Relaxed structures from a DFT study of these cases:
- a regular Si-Si bond with added H and Cl near the interface of SiO2 on Si(001) (model 2)
- a regular Si-Si bond near the interface of SiO2 on Si(001) (model 2)

They can include metastable forms and reference structures, such as a clean host or a free molecule. Learned potentials proposed many of the starting structures, and made any amorphous part.

A periodic cell (ClH7O84Si167, charge +1, net moment 1 μB), relaxed in r2SCAN:
259
Lattice="12.1738 0 0 0 12.1738 0 0.0833 -0.0539 29.9199" pbc="T T T"
H 12.125 8.189 0.058
Si 9.07 6.954 0.191
Si 7.021 10.756 0.516
Si 4.111 5.247 0.652
O 7.852 7.936 0.653
Si 0.939 0.409 0.788
O 8.605 5.577 0.908
H 3.525 1.238 1.087
Si 10.068 3.012 1.074
O 3.84 6.792 1.055
Si 11.159 7.758 1.083
O 2.036 11.419 1.139
Si 4.911 1.765 1.193
Si 0.031 4.102 1.207
Si 10.905 11.647 1.232
Si 7.305 8.85 1.914
O 2.967 9.094 1.892
Si 6.138 0.056 2.192
Si 8.729 4.591 2.209
Si 1.131 2.332 2.281
Si 4.732 3.756 2.357
Si 3.527 7.644 2.408
Si 10.978 9.66 2.448
Si 2.501 10.563 2.449
Si 9.913 1.147 2.462
Si 12.046 6.067 2.454
Si 6.732 4.272 3.519
Si 5.58 7.998 3.498
Si 7.919 0.665 3.619
Si 9.015 9.193 3.61
Si 4.348 11.499 3.604
Si 2.952 3.001 3.666
Si 1.778 6.667 3.705
Si 10.26 5.455 3.809
Si 0.614 10.223 3.822
Si 11.64 1.81 3.856
Si 6.119 6.123 4.884
Si 3.668 1.16 4.968
Si 7.297 2.478 4.979
Si 2.381 4.826 5.044
Si 9.621 7.347 5.025
Si 4.923 9.71 5.002
Si 8.47 10.997 5.003
Si 10.96 3.649 5.144
Si 0.031 12.104 5.12
Si 1.203 8.425 5.155
Si 5.477 1.83 6.343
Si 4.276 5.478 6.3
Si 1.882 0.562 6.408
Si 9.097 3.033 6.417
Si 7.838 6.706 6.399
Si 11.472 7.887 6.422
Si 3.081 9.091 6.393
Si 6.687 10.362 6.397
Si 10.313 11.546 6.392
Si 0.599 4.263 6.478
Si 6.08 0.01 7.735
Si 4.866 3.658 7.708
Si 3.659 7.267 7.736
Si 9.722 1.193 7.76
Si 1.229 2.387 7.766
Si 8.489 4.873 7.754
Si 12.123 6.086 7.801
Si 7.261 8.532 7.761
Si 10.903 9.729 7.763
Si 2.459 10.909 7.765
Si 7.91 0.576 9.113
Si 11.564 1.777 9.126
Si 3.044 3.039 9.102
Si 6.67 4.249 9.116
Si 1.8 6.722 9.107
Si 5.439 7.918 9.124
Si 9.084 9.126 9.129
Si 0.58 10.346 9.091
Si 4.276 11.563 9.109
Si 10.297 5.465 9.15
Si 2.404 4.875 10.438
Si 3.641 1.193 10.465
Si 7.277 2.388 10.452
Si 10.931 3.606 10.466
Si 6.08 6.099 10.463
Si 9.704 7.317 10.488
Si 1.166 8.547 10.474
Si 4.86 9.75 10.496
Si 8.516 10.943 10.512
Si 12.165 12.122 10.523
Si 5.466 1.764 11.829
Si 9.101 2.957 11.813
Si 0.572 4.277 11.807
Si 4.232 5.485 11.782
Si 7.883 6.728 11.848
Si 2.971 9.23 11.806
Si 1.837 0.586 11.863
Si 11.508 7.953 11.86
Si 6.697 10.342 11.87
Si 10.349 11.49 11.917
Si 3.566 7.358 13.04
Si 1.232 2.457 13.137
Si 4.86 3.626 13.106
Si 8.465 4.819 13.08
Si 9.719 1.152 13.231
Si 12.057 6.093 13.159
Si 7.347 8.559 13.267
Si 2.42 10.969 13.332
Si 6.038 12.125 13.258
Si 10.952 9.688 13.388
Si 1.754 6.757 14.385
Si 5.359 7.993 14.377
Si 11.599 1.848 14.484
Si 3.074 3.033 14.489
Si 6.667 4.223 14.461
Si 10.211 5.412 14.496
Si 7.875 0.521 14.602
Si 4.27 11.515 14.739
Si 9.139 9.106 14.84
Si 0.609 10.384 14.766
Si 6.005 6.152 15.616
Si 2.504 4.976 15.658
Si 7.396 2.459 15.834
Si 10.946 3.639 15.846
Si 9.048 6.907 15.927
Si 12.171 0.173 16.014
Si 3.68 1.29 15.966
Si 1.374 8.458 15.96
O 7.423 6.847 16.11
Si 4.946 9.597 16.078
Si 8.518 10.999 16.176
Si 0.624 4.517 16.978
Si 4.112 6.028 17.037
Si 10.13 0.285 17.236
Si 5.586 2.012 17.2
Si 9.329 2.564 17.211
Si 3.377 8.308 17.305
Si 1.815 0.91 17.352
Si 6.79 9.986 17.527
O 0.2 5.934 17.697
Cl 9.374 5.851 17.709
Si 0.206 7.557 17.745
O 10.904 8.203 18.012
O 5.31 3.357 18.071
H 2.199 11.943 18.221
O 6.127 0.906 18.252
Si 1.467 2.994 18.518
O 9.082 3.134 18.74
Si 4.262 4.408 18.715
H 0.976 7.898 18.929
O 3.216 8.627 18.922
Si 6.095 11.65 18.998
O 2.894 3.599 19.056
O 9.944 10.267 19.207
O 6.319 7.071 19.424
Si 7.218 8.441 19.383
Si 10.229 8.71 19.4
Si 10.555 11.741 19.41
O 8.782 8.039 19.64
O 4.605 11.476 19.617
O 0.458 2.92 19.783
O 12.136 11.773 19.822
O 4.873 4.963 20.102
O 7.191 11.673 20.197
Si 8.907 3.132 20.353
Si 3.113 8.407 20.537
Si 5.461 6.372 20.632
O 11.263 8.573 20.613
H 6.755 9.224 20.552
O 9.738 0.152 20.682
O 2.394 0.084 20.803
O 7.897 1.947 20.776
O 10.348 2.911 21.041
O 8.259 4.476 20.986
O 4.232 7.346 21.024
O 1.658 7.924 21.044
Si 3.746 11.366 20.978
Si 8.185 0.393 21.099
Si 0.818 -0.03 21.165
Si 11.936 2.765 21.231
O 3.376 9.824 21.245
Si 0.148 7.896 21.622
O 11.829 6.365 21.733
O 0.231 1.329 21.803
O 6.388 6.029 21.914
O 0.688 10.971 22.239
O 4.648 11.854 22.216
O 0.216 3.868 22.299
Si 7.368 4.797 22.316
H 7.995 0.08 22.515
O 6.545 3.471 22.769
Si 12.073 5.313 22.925
O 12.212 8.644 23.063
Si 12.227 10.207 23.496
O 8.274 5.218 23.594
O 1.189 5.829 23.728
O 10.731 10.782 23.747
Si 4.627 0.062 23.784
O 4.958 1.633 23.849
O 10.842 5.338 23.956
Si 6.136 2.686 24.126
O 3.158 11.899 24.375
Si 9.479 4.806 24.599
O 5.737 11.436 24.629
O 9.626 3.194 24.728
O 7.389 1.885 24.789
O 0.988 10.445 24.805
O 8.236 10.667 24.764
O 5.609 6.393 24.947
O 6.346 8.912 24.936
O 3.266 5.189 25.022
Si 9.761 11.117 25
O 9.709 0.556 25.222
O 5.565 3.783 25.157
Si 1.685 5.407 25.191
Si 6.755 10.421 25.337
Si 8.884 1.939 25.422
Si 2.393 10.959 25.44
Si 4.775 5.129 25.515
O 0.993 3.982 25.593
Si 6.076 7.635 25.868
O 3.328 9.702 25.852
O 9.255 5.473 26.064
O 1.322 6.616 26.211
O 10.353 10.185 26.183
O 2.907 2.428 26.605
O 7.419 7.265 26.688
O 0.45 1.563 26.807
Si 1.376 2.917 26.762
O 2.132 11.742 26.828
O 4.904 7.95 26.939
O 8.788 2.248 27.005
O 6.698 10.559 26.971
O 4.75 5.217 27.134
H 3.633 2.728 27.163
Si 8.312 6.044 27.249
Si 3.752 9.02 27.267
O 12.044 8.511 27.49
Si 11.146 9.878 27.546
Si 0.911 0.232 27.643
Si 1.123 7.444 27.589
O 7.331 4.845 27.755
O 2.455 8.314 27.925
O 12.008 11.219 27.852
O 5.451 2.957 28.074
O 1.115 3.717 28.13
O 5.527 0.327 28.239
Si 5.797 4.547 28.151
O 4.417 10.102 28.29
Si 5.839 10.898 28.329
O 9.277 0.158 28.474
Si 8.886 1.731 28.515
O 9.175 6.612 28.506
O 0.948 6.304 28.748
O 10.004 9.789 28.724
Si 5.879 1.704 29.02
O 1.298 0.735 29.143
O 7.472 1.846 29.288
Si 1.322 4.8 29.286
O 9.9 2.643 29.386
Si 9.392 11.092 29.549
O 5.514 5.145 29.622
O 2.897 4.705 29.728

A periodic cell (ClH7O84Si167, charge +1, net moment 1 μB), relaxed in r2SCAN:
259
Lattice="12.1738 0 0 0 12.1738 0 0.0833 -0.0539 29.9199" pbc="T T T"
H 12.152 8.19 0.059
Si 9.085 6.97 0.19
Si 7.028 10.763 0.521
Si 4.114 5.249 0.649
O 7.865 7.934 0.676
Si 0.93 0.41 0.819
O 8.636 5.575 0.885
O 3.863 6.8 1.049
H 3.525 1.248 1.098
Si 10.062 3.011 1.075
Si 11.177 7.764 1.08
O 2.041 11.425 1.142
Si 4.912 1.774 1.196
Si 0.028 4.098 1.201
Si 10.906 11.645 1.261
Si 7.314 8.859 1.926
O 2.976 9.101 1.886
Si 6.141 0.064 2.196
Si 8.736 4.605 2.203
Si 1.13 2.34 2.291
Si 4.734 3.765 2.359
Si 12.056 6.068 2.447
Si 3.539 7.651 2.4
Si 2.51 10.567 2.45
Si 9.91 1.154 2.472
Si 10.988 9.654 2.462
Si 6.737 4.287 3.514
Si 5.586 8.009 3.5
Si 7.918 0.672 3.626
Si 9.022 9.201 3.62
Si 4.353 11.505 3.605
Si 2.955 3.009 3.667
Si 1.789 6.676 3.696
Si 10.268 5.47 3.804
Si 0.625 10.232 3.825
Si 11.636 1.825 3.862
Si 6.128 6.135 4.885
Si 3.672 1.168 4.966
Si 7.302 2.493 4.976
Si 2.389 4.839 5.038
Si 9.631 7.357 5.032
Si 4.93 9.719 5.005
Si 8.48 11.007 5.013
Si 10.964 3.669 5.146
Si 0.033 12.116 5.119
Si 1.213 8.431 5.154
Si 5.479 1.843 6.336
Si 4.282 5.489 6.294
Si 1.88 0.583 6.402
Si 9.1 3.052 6.415
Si 7.847 6.72 6.402
Si 11.487 7.903 6.426
Si 3.086 9.109 6.39
Si 6.692 10.373 6.401
Si 10.324 11.558 6.399
Si 0.607 4.288 6.473
Si 6.079 0.023 7.732
Si 4.872 3.669 7.704
Si 3.66 7.278 7.725
Si 9.73 1.213 7.754
Si 1.242 2.416 7.759
Si 8.493 4.888 7.758
Si 12.136 6.103 7.807
Si 7.271 8.545 7.767
Si 10.927 9.743 7.775
Si 2.459 10.932 7.758
Si 7.909 0.601 9.097
Si 11.575 1.807 9.108
Si 3.052 3.064 9.104
Si 6.669 4.265 9.112
Si 10.307 5.482 9.148
Si 1.816 6.738 9.113
Si 5.433 7.937 9.106
Si 9.101 9.147 9.128
Si 0.608 10.358 9.111
Si 4.259 11.604 9.104
Si 7.28 2.402 10.448
Si 2.423 4.894 10.45
Si 6.057 6.115 10.448
Si 12.195 -0.006 10.502
Si 3.648 1.233 10.487
Si 10.941 3.623 10.462
Si 9.719 7.333 10.485
Si 1.206 8.553 10.501
Si 4.826 9.771 10.457
Si 8.526 10.976 10.494
Si 5.473 1.818 11.849
Si 9.102 2.979 11.798
Si 0.588 4.281 11.798
Si 4.239 5.51 11.816
Si 7.861 6.762 11.798
Si 6.65 10.401 11.782
Si 1.844 0.615 11.885
Si 11.534 7.96 11.859
Si 3.017 9.215 11.862
Si 10.375 11.556 11.874
Si 8.439 4.852 13.025
Si 7.278 8.625 13.145
Si 9.739 1.19 13.232
Si 1.241 2.488 13.171
Si 4.889 3.677 13.162
Si 12.101 6.086 13.153
Si 3.636 7.356 13.15
Si 6.023 12.139 13.225
Si 10.98 9.755 13.309
Si 2.425 10.984 13.338
Si 10.176 5.472 14.397
Si 1.766 6.749 14.436
Si 7.869 0.51 14.549
Si 11.599 1.913 14.537
Si 3.094 3.051 14.525
Si 6.716 4.298 14.508
Si 5.48 7.977 14.493
Si 9.053 9.231 14.581
Si 4.279 11.522 14.738
Si 0.613 10.375 14.761
Si 2.694 5.037 15.699
Si 9.328 7.194 15.722
Si 7.374 2.425 15.758
Si 10.753 3.719 15.827
Si 6.349 6.233 15.811
Si 12.135 0.168 16.021
Si 3.684 1.281 15.983
Si 1.188 8.382 16.022
Si 4.859 9.586 16.112
Si 8.468 10.988 16.127
O 7.852 6.732 16.397
O 11.77 4.564 16.818
H 10.831 9.565 16.832
Si 11.158 8.106 16.958
Si 4.308 6.045 17.095
Si 5.617 1.999 17.181
Si 9.235 2.556 17.192
Si 10.077 0.26 17.258
Si 1.13 4.534 17.334
Si 3.251 8.238 17.343
Si 1.849 0.717 17.357
Si 6.744 9.967 17.539
O 5.543 3.405 18.009
H 2.236 11.652 18.082
O 6.098 0.884 18.251
Si 1.719 2.721 18.607
O 8.973 3.322 18.637
O 11.087 7.762 18.561
Si 4.405 4.319 18.721
Cl 1.252 5.93 18.864
O 3.083 8.592 18.939
O 3.205 3.26 19.048
Si 6.048 11.636 19.011
O 10.001 10.09 19.149
Si 7.171 8.423 19.412
Si 10.515 11.6 19.406
O 6.213 7.095 19.465
Si 10.196 8.57 19.639
O 4.549 11.453 19.61
O 8.709 7.936 19.69
O 12.09 11.675 19.843
O 0.721 2.77 19.879
O 4.919 4.891 20.138
O 7.103 11.681 20.241
Si 8.929 3.17 20.254
O 7.965 1.938 20.638
Si 3.009 8.362 20.55
H 6.744 9.238 20.573
O 9.679 -0.022 20.681
Si 5.397 6.341 20.67
O 2.332 0.014 20.807
O 10.428 2.858 20.767
O 8.326 4.466 21.022
O 4.089 7.239 21.027
O 1.502 8.01 21.012
O 11.024 8.645 21.008
Si 3.697 11.314 20.975
Si 8.161 0.397 21.073
Si 11.968 2.688 21.195
Si 0.758 12.064 21.189
O 3.378 9.761 21.253
O 0.138 1.24 21.831
O 11.803 6.36 21.792
Si 0.075 7.909 21.769
O 6.378 6.009 21.921
O 4.59 11.821 22.214
O 0.125 3.812 22.286
Si 7.384 4.787 22.318
O 0.671 10.902 22.283
H 7.958 0.204 22.509
O 6.587 3.435 22.747
Si 12.053 5.26 22.936
O 0.119 8.6 23.246
O 8.27 5.218 23.609
Si 12.227 10.189 23.581
O 1.204 5.742 23.705
Si 4.62 0.054 23.77
O 4.964 1.622 23.813
O 10.721 10.746 23.791
O 10.845 5.302 23.992
Si 6.144 2.67 24.108
O 3.161 11.933 24.417
Si 9.467 4.799 24.624
O 5.726 11.424 24.614
O 7.374 1.853 24.793
O 9.594 3.186 24.763
O 8.215 10.648 24.781
O 5.566 6.379 24.945
O 6.309 8.9 24.939
O 0.967 10.524 24.886
Si 9.738 11.099 25.029
O 5.576 3.776 25.123
O 3.248 5.138 25.063
O 9.693 0.54 25.239
Si 1.67 5.381 25.193
Si 6.729 10.405 25.341
Si 8.859 1.918 25.443
Si 4.766 5.095 25.53
Si 2.393 11.006 25.488
O 0.927 3.991 25.622
Si 6.041 7.616 25.867
O 3.303 9.74 25.906
O 9.255 5.491 26.076
O 1.313 6.622 26.176
O 10.316 10.176 26.225
O 2.866 2.494 26.468
H 3.189 1.616 26.685
Si 1.321 2.889 26.743
O 7.391 7.26 26.683
O 0.382 1.542 26.842
O 4.868 7.938 26.936
O 2.172 11.853 26.86
O 8.746 2.214 27.027
O 6.658 10.554 26.974
O 4.792 5.2 27.142
Si 8.311 6.066 27.259
Si 3.729 9.007 27.296
O 12.014 8.465 27.479
Si 1.104 7.415 27.572
Si 11.137 9.839 27.562
Si 0.877 0.223 27.676
O 7.366 4.86 27.792
O 12.056 11.147 27.849
O 2.425 8.296 27.932
O 5.575 2.933 28.071
O 1.141 3.66 28.14
Si 5.83 4.525 28.161
O 5.469 0.309 28.252
O 4.404 10.068 28.334
Si 5.817 10.886 28.347
O 9.358 0.134 28.47
Si 8.893 1.689 28.53
O 9.18 6.664 28.499
O 0.927 6.258 28.712
O 10.022 9.764 28.764
Si 5.894 1.678 29.027
O 1.259 0.736 29.167
O 7.491 1.698 29.33
Si 1.324 4.769 29.274
O 9.878 2.643 29.39
O 5.518 5.123 29.627
Si 9.411 11.082 29.566
O 2.89 4.718 29.741

A periodic cell (ClH7O84Si167, charge +1, net moment 1 μB), relaxed in r2SCAN:
259
Lattice="12.1738 0 0 0 12.1738 0 0.0833 -0.0539 29.9199" pbc="T T T"
H 12.128 8.193 0.057
Si 9.068 6.963 0.198
Si 7.029 10.762 0.535
Si 4.105 5.255 0.657
O 7.851 7.946 0.655
Si 0.931 0.421 0.817
O 8.602 5.588 0.918
H 3.525 1.242 1.103
Si 10.061 3.022 1.09
O 3.847 6.803 1.05
Si 11.161 7.768 1.084
O 2.038 11.433 1.141
Si 4.91 1.772 1.208
Si 0.024 4.11 1.219
Si 10.905 11.657 1.255
Si 7.311 8.853 1.929
O 2.975 9.107 1.883
Si 6.141 0.064 2.205
Si 8.727 4.604 2.221
Si 1.126 2.345 2.297
Si 4.729 3.767 2.363
Si 3.53 7.655 2.405
Si 2.505 10.572 2.449
Si 9.911 1.161 2.478
Si 12.045 6.08 2.46
Si 10.985 9.666 2.458
Si 6.73 4.282 3.525
Si 5.58 8.006 3.495
Si 7.919 0.671 3.63
Si 9.023 9.197 3.613
Si 4.347 11.504 3.606
Si 2.95 3.012 3.673
Si 1.786 6.683 3.698
Si 10.262 5.469 3.814
Si 0.625 10.231 3.822
Si 11.636 1.823 3.87
Si 6.117 6.132 4.888
Si 3.666 1.169 4.967
Si 7.295 2.487 4.983
Si 2.38 4.844 5.042
Si 9.625 7.359 5.037
Si 4.927 9.718 5.005
Si 8.478 11.002 5.01
Si 0.034 12.115 5.12
Si 10.957 3.665 5.151
Si 1.209 8.436 5.16
Si 5.473 1.835 6.343
Si 4.277 5.482 6.3
Si 1.879 0.57 6.406
Si 9.097 3.042 6.419
Si 7.843 6.709 6.397
Si 11.487 7.894 6.424
Si 3.09 9.097 6.391
Si 6.691 10.364 6.396
Si 10.321 11.55 6.395
Si 0.604 4.277 6.476
Si 6.079 0.015 7.73
Si 4.862 3.661 7.711
Si 3.662 7.273 7.735
Si 9.726 1.203 7.755
Si 1.236 2.405 7.761
Si 8.482 4.878 7.76
Si 12.127 6.094 7.808
Si 7.262 8.534 7.762
Si 10.921 9.736 7.768
Si 2.462 10.923 7.755
Si 7.907 0.59 9.101
Si 11.574 1.787 9.112
Si 3.047 3.039 9.113
Si 6.666 4.252 9.119
Si 10.305 5.46 9.145
Si 1.815 6.718 9.113
Si 5.443 7.917 9.122
Si 9.095 9.124 9.112
Si 0.603 10.338 9.1
Si 4.266 11.577 9.101
Si 3.646 1.199 10.485
Si 7.268 2.392 10.458
Si 10.936 3.605 10.465
Si 2.418 4.878 10.452
Si 6.066 6.097 10.472
Si 9.708 7.316 10.473
Si 1.199 8.54 10.492
Si 4.83 9.76 10.465
Si 8.513 10.95 10.477
Si 12.19 12.141 10.498
Si 9.106 2.954 11.802
Si 0.59 4.254 11.804
Si 4.238 5.484 11.821
Si 7.892 6.728 11.828
Si 11.523 7.928 11.841
Si 6.655 10.385 11.795
Si 1.844 0.566 11.882
Si 5.463 1.788 11.856
Si 3.008 9.195 11.855
Si 10.362 11.507 11.852
Si 8.476 4.819 13.073
Si 12.102 6.078 13.148
Si 3.627 7.345 13.133
Si 9.702 1.131 13.198
Si 1.248 2.445 13.152
Si 4.866 3.644 13.165
Si 7.274 8.606 13.153
Si 6.018 12.122 13.247
Si 10.964 9.711 13.297
Si 2.415 10.941 13.361
Si 1.768 6.737 14.428
Si 11.599 1.784 14.451
Si 3.073 3.026 14.538
Si 6.712 4.248 14.494
Si 10.269 5.364 14.472
Si 5.46 7.959 14.476
Si 7.866 0.5 14.577
Si 9.044 9.249 14.604
Si 0.566 10.331 14.774
Si 4.268 11.505 14.753
Si 9.154 7.121 15.568
Si 2.582 4.997 15.713
Si 7.415 2.433 15.801
Si 10.929 3.544 15.805
Si 6.242 6.172 15.757
Si 12.123 0.116 16.006
Si 3.694 1.273 15.999
Si 1.26 8.394 16.044
Si 4.88 9.572 16.108
Si 8.46 10.986 16.172
O 7.774 6.671 16.337
H 10.258 7.584 16.677
O 11.756 5.678 17.127
Si 4.25 6.018 17.062
Si 5.635 1.99 17.212
Si 9.327 2.559 17.207
Si 10.093 0.254 17.259
Si 1.802 0.775 17.32
Si 0.902 4.662 17.303
Si 11.737 7.291 17.289
Si 3.303 8.242 17.359
Si 6.738 9.943 17.559
O 5.502 3.372 18.067
H 2.164 11.793 18.179
O 6.131 0.855 18.256
Si 1.547 2.787 18.543
O 9.065 3.319 18.651
Si 4.327 4.32 18.674
O 11.312 7.673 18.776
O 3.075 3.284 18.868
O 3.099 8.627 18.942
Cl 1.599 5.855 19.023
O 10.252 10.04 18.959
Si 6.036 11.615 19.026
Si 7.22 8.386 19.4
Si 10.586 11.578 19.372
O 6.265 7.052 19.473
O 8.802 7.96 19.559
Si 10.292 8.585 19.638
O 4.534 11.47 19.617
O 0.668 2.775 19.891
O 12.131 11.742 19.866
O 4.807 4.901 20.103
Si 8.941 3.125 20.263
O 7.077 11.623 20.268
O 8 1.856 20.567
Si 5.372 6.318 20.647
Si 3.011 8.391 20.556
H 6.862 9.171 20.601
O 9.663 11.987 20.64
O 10.408 2.806 20.849
O 2.358 0.049 20.855
O 8.297 4.411 21.007
O 4.103 7.269 21.009
O 1.492 8.071 21.016
Si 3.714 11.335 21.006
Si 8.178 0.326 21.055
O 10.997 8.726 21.069
Si 11.962 2.698 21.24
Si 0.786 12.097 21.231
O 3.391 9.781 21.268
O 11.794 6.412 21.793
Si 0.071 7.961 21.791
O 0.173 1.268 21.889
O 6.334 5.94 21.898
O 4.625 11.828 22.234
O 0.122 3.864 22.28
Si 7.361 4.742 22.308
O 0.68 10.914 22.297
H 8.01 0.186 22.5
O 6.592 3.38 22.746
Si 12.035 5.306 22.939
O 0.129 8.622 23.274
O 8.246 5.208 23.585
Si 12.235 10.212 23.604
O 1.176 5.783 23.721
Si 4.618 0.05 23.8
O 4.95 1.62 23.847
O 10.728 10.772 23.792
O 10.814 5.331 23.977
Si 6.138 2.656 24.128
O 3.153 11.91 24.409
Si 9.444 4.798 24.606
O 5.729 11.428 24.641
O 9.587 3.184 24.719
O 7.366 1.855 24.83
O 8.224 10.667 24.781
O 5.592 6.398 24.944
O 0.969 10.533 24.908
O 3.257 5.184 25.012
O 6.336 8.908 24.95
Si 9.747 11.113 25.036
O 5.572 3.796 25.108
O 9.701 0.554 25.244
Si 1.676 5.394 25.194
Si 8.869 1.93 25.444
Si 6.745 10.415 25.359
Si 4.767 5.124 25.504
Si 2.406 10.995 25.508
O 0.978 3.976 25.604
Si 6.059 7.629 25.879
O 3.323 9.718 25.887
O 9.224 5.465 26.067
O 1.316 6.616 26.201
O 10.33 10.185 26.222
O 2.921 2.471 26.572
O 7.399 7.255 26.701
O 0.461 1.555 26.812
Si 1.38 2.914 26.769
O 4.885 7.938 26.946
O 2.184 11.778 26.901
O 8.795 2.258 27.022
O 6.686 10.552 26.99
O 4.749 5.196 27.121
H 3.627 2.672 27.196
Si 8.294 6.037 27.264
Si 3.744 9.013 27.294
O 12.036 8.503 27.49
Si 1.112 7.434 27.588
Si 11.149 9.877 27.57
Si 0.919 0.239 27.675
O 7.322 4.831 27.764
O 2.443 8.303 27.936
O 12.032 11.208 27.855
O 5.442 2.941 28.075
O 1.123 3.699 28.144
Si 5.786 4.532 28.153
O 5.512 0.315 28.258
O 4.42 10.079 28.325
Si 5.837 10.888 28.358
O 9.288 0.162 28.485
Si 8.887 1.733 28.531
O 9.165 6.609 28.511
O 0.93 6.288 28.737
O 10.018 9.795 28.757
Si 5.873 1.695 29.033
O 1.273 0.762 29.171
O 7.467 1.836 29.292
Si 1.313 4.793 29.294
O 9.89 2.653 29.402
O 5.5 5.139 29.616
Si 9.398 11.102 29.572
O 2.888 4.714 29.737
